Relaxed point defects in Sm2As4O9 (P-1)

Each is one defect in a periodic cell, named by the atoms that it adds and removes. Nearby atoms may have rearranged, and its site needn't be the most stable one. Unless it was free, the lattice is the bulk crystal's, which may come from another functional.

Se in place of one As atom (As23O54SeSm12, atomic moments summing to 0.7 μB), relaxed in HSE06:
90
Lattice="-2.5962 -5.6946 -9.23 -8.7206 7.3448 0.0192 0.4407 9.0043 -9.2181" pbc="T T T"
As -8.388 8.599 -17.686
O -1.729 4.76 -16.093
O -8.685 9.043 -16.046
As -5.643 7.124 -15.83
As -5.229 3.919 -15.727
O -2.373 0.732 -15.439
O -4.68 5.644 -15.237
O -3.957 3.022 -14.967
Sm -9.201 6.774 -14.935
Sm -10.365 10.169 -14.734
O -6.73 7.206 -14.428
O -6.282 3.821 -14.29
O -8.221 11.164 -14.295
O -9.05 8.498 -13.374
O -8.649 5.127 -13.285
O -1.798 5.05 -13.198
Sm -4.993 2.062 -13.013
Sm -6.874 9.467 -12.999
Sm -6.062 5.605 -12.771
O -4.015 6.769 -12.77
O -2.668 1.982 -12.736
O -4.583 9.42 -12.72
Sm -7.991 12.89 -12.724
O -10.719 6.686 -12.507
O -6.158 11.59 -12.266
O -4.199 4.206 -12.169
As -3.435 8.299 -12.033
As -10.141 8.387 -11.97
As -9.738 5.225 -11.891
Se -2.733 4.903 -11.764
O -6.59 3.275 -11.659
O -8.522 10.577 -11.628
O -4.923 0.236 -11.526
O -6.791 7.605 -11.534
O -6.355 5.43 -10.352
O -4.488 -1.931 -10.317
O -8.373 12.729 -10.326
As -6.969 3.721 -10.041
As -8.878 10.985 -9.994
As -5.042 -0.239 -9.858
As -6.977 7.101 -9.883
As -0.126 7.102 -9.861
O -3.452 0.337 -9.265
O -7.231 14.979 -9.281
O -5.447 7.703 -9.166
O -3.649 -4.349 -9.139
O -5.592 3.021 -9.117
O -7.459 10.333 -9.115
As -3.986 3.601 -8.581
As -5.838 10.884 -8.583
As -10.791 3.599 -8.517
As -2.035 -0.388 -8.422
As -3.968 6.994 -8.432
O -2.664 -2.076 -8.064
O -4.552 5.283 -8.098
O -6.377 12.586 -8.122
O -4.034 3.118 -6.921
O -5.92 10.424 -6.912
O -2.313 0.082 -6.791
O -4.195 7.407 -6.772
As -1.128 5.416 -6.563
As -7.578 2.306 -6.491
As -0.738 2.26 -6.483
As -7.967 5.472 -6.512
O -4.739 -0.879 -6.22
O -6.609 6.45 -6.099
O -7 3.997 -5.904
O -0.156 3.974 -5.932
O -6.321 1.361 -5.786
Sm -4.728 5.148 -5.685
O -8.209 8.67 -5.727
Sm -2.929 -2.202 -5.622
Sm -4.001 1.23 -5.473
Sm -5.888 8.577 -5.429
O -2.212 5.554 -5.161
O -1.828 2.162 -5.076
O -9.062 5.54 -5.12
O -2.684 -0.459 -4.148
O -4.157 3.485 -4.05
O -4.563 6.862 -4.117
Sm -0.52 0.449 -3.739
Sm -1.653 3.868 -3.504
O -6.902 7.685 -3.424
O -6.211 5.037 -3.236
O -8.49 9.922 -3.051
As -5.648 6.749 -2.702
As -5.235 3.559 -2.648
O -2.15 1.626 -2.399
O -9.17 5.909 -2.287
As -2.477 2.042 -0.765

Se in place of one As atom (As23O54SeSm12, charge -1), relaxed in HSE06:
90
Lattice="-2.5962 -5.6946 -9.23 -8.7206 7.3448 0.0192 0.4407 9.0043 -9.2181" pbc="T T T"
As -8.433 8.599 -17.693
O -1.738 4.745 -16.079
O -8.69 9.051 -16.05
As -5.643 7.13 -15.857
As -5.234 3.905 -15.732
O -2.36 0.736 -15.423
O -4.682 5.636 -15.29
O -3.957 3.021 -14.968
Sm -9.185 6.775 -14.935
Sm -2.53 6.738 -14.756
Sm -10.364 10.188 -14.688
O -6.735 7.204 -14.456
O -6.276 3.834 -14.287
O -8.202 11.153 -14.318
O -9.042 8.483 -13.364
O -8.679 5.101 -13.31
O -1.751 5.045 -13.168
Sm -4.974 2.117 -12.967
Sm -6.852 9.467 -13.019
O -4.125 6.87 -12.936
O -2.685 1.913 -12.76
Sm -5.982 5.611 -12.758
O -4.564 9.492 -12.717
Sm -8.06 12.871 -12.729
O -10.713 6.664 -12.478
O -6.177 11.613 -12.3
O -4.184 4.216 -12.162
As -3.481 8.268 -12.069
As -10.143 8.372 -11.966
As -9.734 5.193 -11.896
O -6.616 3.28 -11.633
Se -2.629 4.776 -11.614
O -8.463 10.525 -11.631
O -4.932 0.239 -11.514
O -6.757 7.621 -11.535
O -4.499 -1.932 -10.309
O -6.354 5.448 -10.337
O -8.45 12.699 -10.341
As -6.959 3.742 -10.016
As -8.908 10.925 -10.021
As -6.96 7.125 -9.886
As -0.19 7.079 -9.883
As -5.042 -0.237 -9.846
O -3.446 0.326 -9.265
O -7.307 14.948 -9.25
O -5.427 7.719 -9.168
O -3.656 -4.347 -9.13
O -5.56 3.038 -9.123
O -7.456 10.325 -9.107
As -3.958 3.625 -8.578
As -5.847 10.885 -8.591
As -2.082 -3.742 -8.512
As -2.032 -0.407 -8.412
As -3.949 7.014 -8.427
O -4.534 5.302 -8.096
O -6.401 12.583 -8.12
O -2.676 -2.081 -8.026
O -4.016 3.138 -6.918
O -5.91 10.422 -6.918
O -2.289 0.121 -6.802
O -4.201 7.414 -6.764
As -1.114 5.425 -6.553
As -7.568 2.308 -6.514
As -0.736 2.268 -6.48
As -7.964 5.481 -6.513
O -4.736 -0.871 -6.267
O -6.605 6.46 -6.101
O -6.991 4.002 -5.939
O -0.147 3.978 -5.922
O -6.305 1.368 -5.817
Sm -4.719 5.168 -5.679
O -8.209 8.672 -5.727
Sm -3.99 1.224 -5.486
Sm -5.883 8.591 -5.42
O -2.208 5.548 -5.16
O -1.826 2.169 -5.071
O -9.05 5.542 -5.118
O -2.684 -0.46 -4.151
O -4.153 3.502 -4.05
O -4.555 6.885 -4.109
Sm -0.528 0.439 -3.745
Sm -1.656 3.874 -3.499
O -6.902 7.695 -3.423
O -6.208 5.054 -3.258
O -8.505 9.91 -3.041
As -5.254 3.567 -2.664
As -5.648 6.755 -2.704
O -2.148 1.623 -2.392
O -9.159 5.91 -2.293
As -2.483 2.037 -0.763

Se in place of one As atom (As23O54SeSm12, charge -2, atomic moments summing to 0.7 μB), loosely relaxed in HSE06:
90
Lattice="-2.5962 -5.6946 -9.23 -8.7206 7.3448 0.0192 0.4407 9.0043 -9.2181" pbc="T T T"
As -8.451 8.605 -17.693
O -1.696 4.688 -16.199
O -8.68 9.038 -16.046
As -5.614 7.136 -15.849
As -5.238 3.904 -15.718
O -2.363 0.766 -15.376
O -4.681 5.628 -15.267
O -3.96 3.031 -14.948
Sm -9.186 6.818 -14.932
Sm -2.476 6.617 -14.705
Sm -10.345 10.299 -14.609
O -6.716 7.226 -14.451
O -6.285 3.835 -14.274
O -8.125 11.094 -14.347
O -1.593 5.027 -13.439
O -8.677 5.123 -13.316
O -9.037 8.495 -13.34
Sm -4.975 2.121 -12.952
Sm -6.831 9.475 -13.015
O -4.117 6.85 -12.909
Sm -5.985 5.622 -12.756
Sm -8.224 12.83 -12.761
O -2.691 1.917 -12.709
O -4.544 9.477 -12.699
O -10.715 6.668 -12.454
O -6.211 11.62 -12.321
O -4.252 4.201 -12.142
As -3.452 8.246 -12.072
As -9.726 5.195 -11.899
As -10.137 8.378 -11.942
O -6.68 3.255 -11.61
O -8.49 10.512 -11.616
O -4.966 0.229 -11.521
O -6.747 7.622 -11.518
Se -2.881 4.725 -11.19
O -4.539 -1.944 -10.32
O -6.335 5.439 -10.335
O -8.457 12.702 -10.332
As -6.9 3.727 -9.978
As -8.929 10.937 -10.012
As -5.054 -0.24 -9.852
As -6.951 7.108 -9.875
As -0.205 7.082 -9.891
O -3.441 0.301 -9.316
O -5.417 3.02 -9.225
O -7.335 14.957 -9.233
O -3.74 -4.319 -9.108
O -5.431 7.694 -9.132
O -7.48 10.326 -9.087
As -2.118 -3.726 -8.593
As -5.866 10.888 -8.59
As -3.875 3.603 -8.516
As -2.024 -0.407 -8.442
As -3.931 6.987 -8.422
O -4.496 5.276 -8.062
O -6.417 12.585 -8.123
O -2.655 -2.072 -8.005
O -2.26 0.227 -6.875
O -4.07 3.13 -6.851
O -5.906 10.433 -6.914
O -4.176 7.407 -6.759
As -7.513 2.277 -6.538
As -0.728 2.286 -6.491
As -7.945 5.486 -6.541
As -1.101 5.451 -6.53
O -4.706 -0.881 -6.266
O -6.583 6.463 -6.13
O -6.977 3.995 -5.995
O -0.139 3.997 -5.899
O -6.25 1.349 -5.823
O -8.198 8.68 -5.752
Sm -4.725 5.15 -5.651
Sm -3.963 1.191 -5.478
Sm -5.873 8.59 -5.431
O -1.808 2.169 -5.075
O -2.214 5.546 -5.147
O -9.015 5.582 -5.143
O -2.664 -0.493 -4.167
O -4.548 6.904 -4.113
O -4.146 3.494 -4.011
Sm -0.516 0.431 -3.772
Sm -1.656 3.87 -3.504
O -6.898 7.7 -3.444
O -6.193 5.068 -3.315
O -8.496 9.908 -3.042
As -5.301 3.579 -2.664
As -5.649 6.751 -2.718
O -2.136 1.615 -2.418
O -9.163 5.922 -2.295
As -2.533 2.027 -0.803

Se in place of one As atom (As23O54SeSm12, charge -3), relaxed in HSE06:
90
Lattice="-2.5962 -5.6946 -9.23 -8.7206 7.3448 0.0192 0.4407 9.0043 -9.2181" pbc="T T T"
As -8.627 8.607 -17.738
O -1.662 4.642 -16.294
O -8.666 9.032 -16.077
As -5.612 7.126 -15.874
As -5.236 3.896 -15.717
O -2.349 0.748 -15.309
O -4.666 5.627 -15.292
O -3.955 3.025 -14.95
Sm -9.163 6.811 -14.926
Sm -2.456 6.627 -14.754
Sm -10.333 10.322 -14.626
O -6.702 7.226 -14.467
O -8.098 11.047 -14.355
O -6.27 3.851 -14.258
O -1.53 5.036 -13.61
O -8.668 5.115 -13.324
O -9.004 8.486 -13.34
O -4.103 6.886 -12.982
Sm -6.81 9.476 -13.008
Sm -4.929 2.199 -12.883
Sm -8.267 12.814 -12.792
O -2.647 1.95 -12.68
Sm -5.93 5.635 -12.739
O -4.516 9.489 -12.696
O -10.7 6.67 -12.464
O -6.214 11.624 -12.322
O -4.243 4.253 -12.142
As -3.427 8.234 -12.092
As -9.713 5.197 -11.908
As -10.102 8.382 -11.943
O -6.71 3.215 -11.555
O -8.549 10.529 -11.643
O -4.946 0.242 -11.525
O -6.703 7.629 -11.501
Se -3.089 4.914 -10.895
O -4.599 -1.95 -10.334
O -6.348 5.429 -10.325
O -8.388 12.7 -10.326
As -8.99 10.974 -10.04
As -5.045 -0.225 -9.86
As -6.839 3.706 -9.919
As -0.343 7.015 -9.949
As -6.955 7.096 -9.869
O -3.408 0.262 -9.354
O -5.315 2.996 -9.269
O -5.464 7.662 -9.068
O -7.534 10.31 -9.114
O -3.873 -4.292 -9.038
O -7.636 14.944 -9.009
As -2.183 -3.771 -8.675
As -5.93 10.886 -8.613
As -1.998 -0.424 -8.458
As -3.793 3.573 -8.479
As -3.93 6.943 -8.418
O -2.62 -2.096 -8.052
O -6.494 12.57 -8.112
O -4.454 5.243 -7.987
O -2.26 0.187 -6.887
O -5.921 10.417 -6.938
O -4.153 3.119 -6.777
O -4.152 7.405 -6.751
As -7.485 2.258 -6.535
As -0.702 2.278 -6.501
As -1.074 5.447 -6.524
As -7.917 5.485 -6.539
O -4.711 -0.871 -6.328
O -6.55 6.448 -6.12
O -6.993 3.982 -5.967
O -0.108 3.978 -5.926
O -6.236 1.326 -5.804
O -8.173 8.668 -5.763
Sm -4.695 5.124 -5.62
Sm -3.953 1.191 -5.488
Sm -5.838 8.576 -5.447
O -2.2 5.495 -5.157
O -8.994 5.615 -5.154
O -1.783 2.161 -5.084
O -2.633 -0.497 -4.179
O -4.502 6.93 -4.096
O -4.11 3.478 -3.95
Sm -9.209 7.766 -3.771
Sm -1.65 3.863 -3.504
O -6.87 7.704 -3.453
O -6.145 5.076 -3.336
O -8.484 9.907 -3.045
As -5.613 6.766 -2.72
As -5.31 3.584 -2.641
O -2.097 1.592 -2.416
O -9.118 5.915 -2.302
As -2.603 2.017 -0.837

Sn in place of one As atom (As23O54Sm12Sn, charge -1), loosely relaxed in r2SCAN:
90
Lattice="-2.5962 -5.6946 -9.23 -8.7206 7.3448 0.0192 0.4407 9.0043 -9.2181" pbc="T T T"
As -8.449 8.631 -17.668
O -1.685 4.714 -16.033
O -8.65 9.049 -16.002
As -5.617 7.086 -15.793
As -5.229 3.913 -15.718
O -2.371 0.766 -15.385
O -4.658 5.623 -15.124
O -3.994 2.954 -14.982
Sm -9.22 6.795 -14.899
Sm -1.658 2.913 -14.683
O -6.704 7.225 -14.379
O -6.326 3.793 -14.305
O -8.173 11.145 -14.267
O -8.643 5.097 -13.278
O -9.041 8.511 -13.323
O -1.808 5.139 -13.22
Sm -4.988 2.079 -12.957
Sm -6.876 9.446 -12.965
Sm -6.141 5.533 -12.749
O -4.566 9.306 -12.678
Sm -8.053 12.885 -12.703
O -2.675 1.98 -12.638
O -10.709 6.68 -12.511
O -3.924 6.678 -12.436
O -4.261 4.21 -12.287
O -6.156 11.564 -12.22
As -9.739 5.211 -11.87
As -10.132 8.383 -11.91
As -3.296 8.382 -11.945
As -2.929 5.219 -11.844
O -6.7 3.267 -11.63
O -8.582 10.625 -11.608
O -4.981 0.203 -11.508
O -6.856 7.577 -11.489
O -4.427 -1.972 -10.314
O -6.303 5.413 -10.315
O -8.29 12.767 -10.273
As -6.892 3.694 -9.964
As -8.887 11.046 -9.959
As -5.014 -0.295 -9.828
As -6.923 7.085 -9.822
As -0.199 7.117 -9.839
O -3.742 -4.542 -9.345
O -3.426 0.363 -9.319
O -5.398 2.946 -9.265
O -5.327 7.706 -9.258
O -7.447 10.324 -9.139
O -7.365 15.05 -9.124
Sn -10.515 3.371 -8.792
As -3.852 3.561 -8.596
As -5.839 10.925 -8.595
As -1.968 -0.339 -8.469
As -3.882 6.975 -8.456
O -2.479 -2.009 -8.163
O -4.479 5.253 -8.142
O -6.434 12.609 -8.104
O -4.017 3.084 -6.931
O -5.914 10.437 -6.926
O -2.262 0.152 -6.815
O -4.177 7.394 -6.803
As -7.94 5.433 -6.57
As -1.116 5.453 -6.562
As -7.555 2.26 -6.484
As -0.757 2.263 -6.53
O -4.694 -0.922 -6.231
O -6.591 6.442 -6.184
O -6.962 3.972 -5.933
O -0.152 3.988 -5.942
Sm -2.773 -2.276 -5.83
O -6.291 1.32 -5.768
O -8.213 8.672 -5.783
Sm -4.706 5.128 -5.707
Sm -3.973 1.19 -5.468
Sm -5.893 8.563 -5.459
O -9.031 5.55 -5.165
O -2.23 5.558 -5.17
O -1.824 2.166 -5.103
O -2.669 -0.544 -4.154
O -4.18 3.466 -4.059
O -4.57 6.853 -4.118
Sm -0.524 0.446 -3.772
Sm -1.67 3.867 -3.499
O -6.916 7.672 -3.457
O -6.243 5.032 -3.257
O -8.488 9.905 -3.045
As -5.663 6.747 -2.705
As -5.245 3.572 -2.636
O -2.262 1.657 -2.524
O -9.171 5.934 -2.264
As -2.505 1.977 -0.813

Sn in place of one As atom (As23O54Sm12Sn, charge +1), loosely relaxed in r2SCAN:
90
Lattice="-2.5962 -5.6946 -9.23 -8.7206 7.3448 0.0192 0.4407 9.0043 -9.2181" pbc="T T T"
As -8.264 8.651 -17.6
O -1.874 4.709 -16.101
O -8.796 9.085 -16.014
As -5.29 3.923 -15.665
As -5.68 7.085 -15.741
O -2.439 0.729 -15.431
O -4.08 2.907 -14.968
O -4.733 5.63 -15.022
Sm -9.292 6.767 -14.892
Sm -1.752 2.853 -14.644
O -6.847 7.186 -14.401
O -6.415 3.782 -14.291
O -8.319 11.184 -14.326
O -8.776 5.052 -13.251
O -9.127 8.49 -13.309
O -1.856 5.08 -13.217
Sm -6.964 9.512 -13.015
Sm -5.066 2.079 -12.902
Sm -6.197 5.525 -12.757
Sm -8.171 12.914 -12.733
O -2.752 1.926 -12.613
O -4.721 9.651 -12.593
O -10.783 6.649 -12.473
O -6.299 11.678 -12.472
O -4.313 4.188 -12.398
O -3.867 6.611 -12.352
As -9.888 5.125 -11.854
As -10.19 8.351 -11.874
As -2.967 5.094 -11.821
Sn -3.477 8.488 -11.708
O -8.629 10.56 -11.561
O -5.096 0.116 -11.507
O -6.738 3.369 -11.534
O -6.668 7.668 -11.536
O -8.812 14.884 -11.417
O -4.666 -2.227 -10.508
O -6.108 5.541 -10.326
O -8.181 12.724 -10.305
As -5.044 -0.468 -9.873
As -6.659 3.817 -9.868
As -6.371 7.293 -9.889
As -8.525 10.969 -9.887
O -4.493 7.767 -9.846
As -8.656 14.415 -9.745
O -6.803 10.398 -9.638
O -3.186 -4.352 -9.506
O -3.365 0.071 -9.529
O -5.036 3.09 -9.523
O -6.969 14.969 -9.452
As -3.647 3.617 -8.524
As -5.551 10.965 -8.489
As -2.01 -0.415 -8.447
As -10.568 3.593 -8.444
As -3.496 7.009 -8.362
O -4.261 5.353 -8.162
O -2.623 -2.117 -8.071
O -6.277 12.612 -8.103
O -4.353 7.592 -7.011
O -2.463 0.136 -6.874
O -4.117 3.146 -6.916
O -6.12 10.412 -6.937
As -1.189 5.43 -6.601
As -8.042 5.493 -6.576
As -7.692 2.298 -6.537
As -0.879 2.22 -6.439
O -6.664 6.464 -6.194
O -4.815 -0.913 -6.02
O -7.078 4.008 -5.994
O -6.423 1.336 -5.866
O -0.299 3.97 -5.85
Sm -4.823 5.137 -5.685
O -8.336 8.615 -5.733
Sm -2.91 -2.19 -5.585
Sm -4.116 1.243 -5.426
Sm -6 8.59 -5.442
O -9.12 5.594 -5.151
O -2.343 5.63 -5.243
O -1.943 2.113 -4.996
O -4.633 6.919 -4.154
O -2.704 -0.446 -4.105
O -4.205 3.488 -4.039
Sm -0.566 0.375 -3.699
Sm -1.718 3.986 -3.641
O -6.972 7.691 -3.399
O -6.261 5.08 -3.324
O 0.033 2.54 -3.094
As -5.373 3.552 -2.683
As -5.694 6.75 -2.701
O -2.581 0.849 -1.753
As -2.295 1.894 -0.347

Sn in place of one As atom (As23O54Sm12Sn, atomic moments summing to 0.8 μB), loosely relaxed in r2SCAN:
90
Lattice="-2.5962 -5.6946 -9.23 -8.7206 7.3448 0.0192 0.4407 9.0043 -9.2181" pbc="T T T"
As -8.448 8.66 -17.639
O -1.655 4.669 -16.042
O -8.645 9.065 -15.971
As -5.627 7.066 -15.793
As -5.216 3.905 -15.698
O -2.36 0.764 -15.339
O -4.638 5.621 -15.13
O -3.975 2.959 -14.949
Sm -9.202 6.793 -14.881
Sm -10.368 10.225 -14.58
O -6.697 7.214 -14.366
O -6.313 3.8 -14.29
O -8.176 11.148 -14.251
O -1.827 5.136 -13.251
O -9.044 8.511 -13.292
O -8.642 5.095 -13.248
Sm -6.872 9.453 -12.956
Sm -4.987 2.079 -12.936
Sm -6.14 5.535 -12.716
O -4.565 9.302 -12.704
Sm -8.034 12.895 -12.7
O -2.679 1.956 -12.585
O -10.703 6.667 -12.477
O -3.926 6.677 -12.442
O -4.263 4.208 -12.236
O -6.143 11.565 -12.223
As -3.302 8.381 -11.959
As -9.766 5.178 -11.867
As -10.123 8.365 -11.867
As -2.917 5.226 -11.848
O -6.697 3.265 -11.602
O -8.591 10.671 -11.595
O -4.997 0.166 -11.498
O -6.862 7.583 -11.48
O -4.388 -2.022 -10.332
O -6.412 5.409 -10.275
O -8.246 12.821 -10.258
As -7.029 3.709 -9.967
As -0.175 7.168 -9.854
As -8.879 11.105 -9.946
As -4.988 -0.343 -9.827
As -6.945 7.128 -9.804
O -3.372 0.293 -9.374
O -5.318 7.696 -9.285
O -5.653 3.001 -9.06
O -7.445 10.356 -9.136
O -7.353 15.162 -9.093
Sn -10.57 3.326 -8.735
As -3.983 3.555 -8.626
As -5.845 10.967 -8.589
As -1.92 -0.359 -8.495
As -3.88 6.982 -8.461
O -2.388 -2.085 -8.222
O -4.487 5.266 -8.136
O -6.459 12.647 -8.091
O -4.008 3.081 -6.956
O -5.906 10.466 -6.922
O -2.284 0.046 -6.842
O -4.177 7.411 -6.81
As -0.733 2.288 -6.554
As -7.927 5.431 -6.567
As -1.107 5.479 -6.566
As -7.565 2.267 -6.473
O -4.7 -0.93 -6.265
O -6.588 6.445 -6.176
O -6.963 3.972 -5.915
O -0.161 3.991 -5.939
Sm -2.777 -2.251 -5.816
O -6.297 1.321 -5.778
O -8.196 8.685 -5.811
Sm -4.699 5.136 -5.707
Sm -3.979 1.187 -5.494
Sm -5.882 8.573 -5.467
O -9.034 5.552 -5.176
O -2.229 5.571 -5.18
O -1.823 2.146 -5.147
O -2.673 -0.552 -4.172
O -4.171 3.461 -4.081
O -4.56 6.86 -4.116
Sm -0.519 0.431 -3.825
Sm -1.679 3.865 -3.552
O -6.911 7.68 -3.458
O -6.224 5.03 -3.263
O -8.512 9.888 -3.081
As -5.659 6.745 -2.711
O -2.302 1.655 -2.576
As -5.226 3.566 -2.649
O -9.136 5.959 -2.281
As -2.447 1.956 -0.872
O -0.993 1.087 -0.329

Sn in place of one As atom (As23O54Sm12Sn, charge +1), loosely relaxed in HSE06:
90
Lattice="-2.5962 -5.6946 -9.23 -8.7206 7.3448 0.0192 0.4407 9.0043 -9.2181" pbc="T T T"
As -8.272 8.653 -17.582
O -1.892 4.698 -16.081
O -8.809 9.091 -16.008
As -5.67 7.08 -15.717
As -5.276 3.926 -15.648
O -2.433 0.717 -15.403
O -4.731 5.626 -15.02
O -4.076 2.91 -14.944
Sm -9.288 6.776 -14.881
Sm -1.749 2.841 -14.652
O -6.845 7.161 -14.396
O -6.413 3.784 -14.292
O -8.318 11.181 -14.318
O -8.789 5.062 -13.26
O -9.126 8.489 -13.314
O -1.857 5.096 -13.218
Sm -6.961 9.527 -13.003
Sm -5.059 2.089 -12.905
Sm -6.193 5.511 -12.765
Sm -8.173 12.903 -12.737
O -2.751 1.932 -12.635
O -4.711 9.646 -12.604
O -2.072 -0.698 -12.494
O -6.306 11.685 -12.484
O -4.321 4.197 -12.41
O -3.855 6.615 -12.336
As -9.902 5.125 -11.875
As -10.201 8.347 -11.896
As -2.972 5.094 -11.833
Sn -3.475 8.49 -11.735
O -6.641 7.672 -11.559
O -8.607 10.551 -11.562
O -5.081 0.104 -11.528
O -6.716 3.366 -11.538
O -4.693 -2.239 -10.533
O -6.114 5.551 -10.351
O -8.193 12.726 -10.326
As -5.044 -0.486 -9.899
As -6.647 3.831 -9.882
As -6.347 7.298 -9.916
O -4.48 7.757 -9.859
As -8.531 10.978 -9.897
As -8.649 14.414 -9.774
O -6.825 10.42 -9.598
O -3.211 -4.329 -9.483
O -3.373 0.028 -9.529
O -5.028 3.132 -9.509
O -6.972 14.949 -9.441
As -3.648 3.636 -8.5
As -5.569 10.973 -8.456
As -2.025 -0.422 -8.433
As -10.59 3.588 -8.414
As -3.499 7.031 -8.356
O -4.237 5.373 -8.148
O -6.269 12.621 -8.07
O -2.609 -2.12 -8.034
O -4.366 7.609 -7.023
O -2.495 0.138 -6.878
O -4.135 3.16 -6.907
O -6.131 10.421 -6.909
As -1.182 5.429 -6.586
As -8.029 5.484 -6.565
As -7.682 2.293 -6.517
As -0.876 2.224 -6.427
O -6.655 6.453 -6.178
O -4.809 -0.925 -5.982
O -7.072 4.001 -6.002
O -0.306 3.964 -5.856
O -6.422 1.33 -5.837
Sm -4.82 5.147 -5.686
O -8.338 8.614 -5.725
Sm -2.909 -2.183 -5.575
Sm -6 8.582 -5.455
Sm -4.116 1.237 -5.437
O -9.111 5.574 -5.152
O -2.34 5.609 -5.242
O -1.95 2.112 -5
O -4.623 6.922 -4.168
O -2.691 -0.45 -4.108
O -4.215 3.505 -4.059
Sm -0.553 0.374 -3.715
Sm -1.718 3.978 -3.651
O -6.968 7.693 -3.433
O -6.257 5.084 -3.328
O 0.019 2.539 -3.11
As -5.377 3.56 -2.708
As -5.695 6.754 -2.729
O -9.222 5.881 -2.225
O -2.592 0.809 -1.728
As -2.315 1.896 -0.359

Sn in place of one As atom (As23O54Sm12Sn, atomic moments summing to 0.8 μB), loosely relaxed in HSE06:
90
Lattice="-2.5962 -5.6946 -9.23 -8.7206 7.3448 0.0192 0.4407 9.0043 -9.2181" pbc="T T T"
As -8.297 8.636 -17.612
O -1.83 4.717 -16.111
O -8.777 9.08 -16.022
As -5.276 3.917 -15.677
As -5.661 7.085 -15.747
O -2.415 0.739 -15.411
O -4.711 5.62 -15.104
O -4.043 2.949 -14.961
Sm -9.265 6.791 -14.888
Sm -1.72 2.86 -14.66
O -6.785 7.174 -14.38
O -6.389 3.799 -14.296
O -8.287 11.164 -14.296
O -8.739 5.093 -13.26
O -9.102 8.509 -13.338
O -1.864 5.085 -13.241
Sm -5.043 2.091 -12.939
Sm -6.909 9.486 -12.928
O -2.725 1.954 -12.663
Sm -6.186 5.52 -12.733
Sm -8.155 12.881 -12.722
O -4.656 9.551 -12.624
O -10.764 6.673 -12.494
O -3.89 6.614 -12.425
O -6.277 11.652 -12.393
O -4.335 4.182 -12.341
As -2.989 5.146 -11.853
As -9.863 5.165 -11.886
As -10.177 8.373 -11.919
Sn -3.291 8.511 -11.724
O -6.738 3.261 -11.598
O -8.629 10.582 -11.577
O -5.011 0.189 -11.518
O -6.831 7.579 -11.503
O -4.501 -2.044 -10.457
O -6.334 5.415 -10.328
O -8.244 12.745 -10.309
As -4.945 -0.331 -9.868
As -6.79 3.681 -9.927
As -8.634 11 -9.907
As -6.745 7.133 -9.834
As -8.704 14.443 -9.789
O -3.134 -4.284 -9.516
O -3.274 0.188 -9.499
O -5.025 7.612 -9.519
O -6.97 10.39 -9.523
O -5.177 3.021 -9.445
O -7.024 14.957 -9.42
As -3.769 3.582 -8.501
As -5.626 10.948 -8.49
As -1.943 -0.376 -8.429
As -10.529 3.631 -8.437
As -3.768 6.969 -8.39
O -2.552 -2.077 -8.057
O -4.407 5.272 -8.104
O -6.297 12.609 -8.081
O -2.408 0.173 -6.877
O -4.158 3.096 -6.884
O -6.077 10.414 -6.902
O -4.317 7.455 -6.84
As -8.01 5.433 -6.55
As -1.168 5.443 -6.578
As -7.638 2.258 -6.481
As -0.836 2.253 -6.457
O -6.667 6.436 -6.151
O -4.764 -0.927 -6.095
O -7.036 3.972 -5.962
O -0.251 3.985 -5.89
O -6.398 1.294 -5.775
Sm -4.804 5.143 -5.681
O -8.303 8.639 -5.743
Sm -2.894 -2.202 -5.601
Sm -4.078 1.209 -5.421
Sm -5.966 8.563 -5.439
O -9.1 5.528 -5.155
O -2.295 5.588 -5.207
O -1.915 2.156 -5.041
O -2.64 -0.449 -4.202
O -4.613 6.882 -4.137
O -4.198 3.507 -4.02
Sm -0.537 0.415 -3.737
Sm -1.712 3.957 -3.613
O -6.946 7.695 -3.425
O -6.266 5.065 -3.289
O -8.64 9.918 -3.126
As -5.354 3.568 -2.669
As -5.685 6.748 -2.708
O -9.233 5.901 -2.243
O -2.347 1.257 -2.139
As -2.213 1.986 -0.554
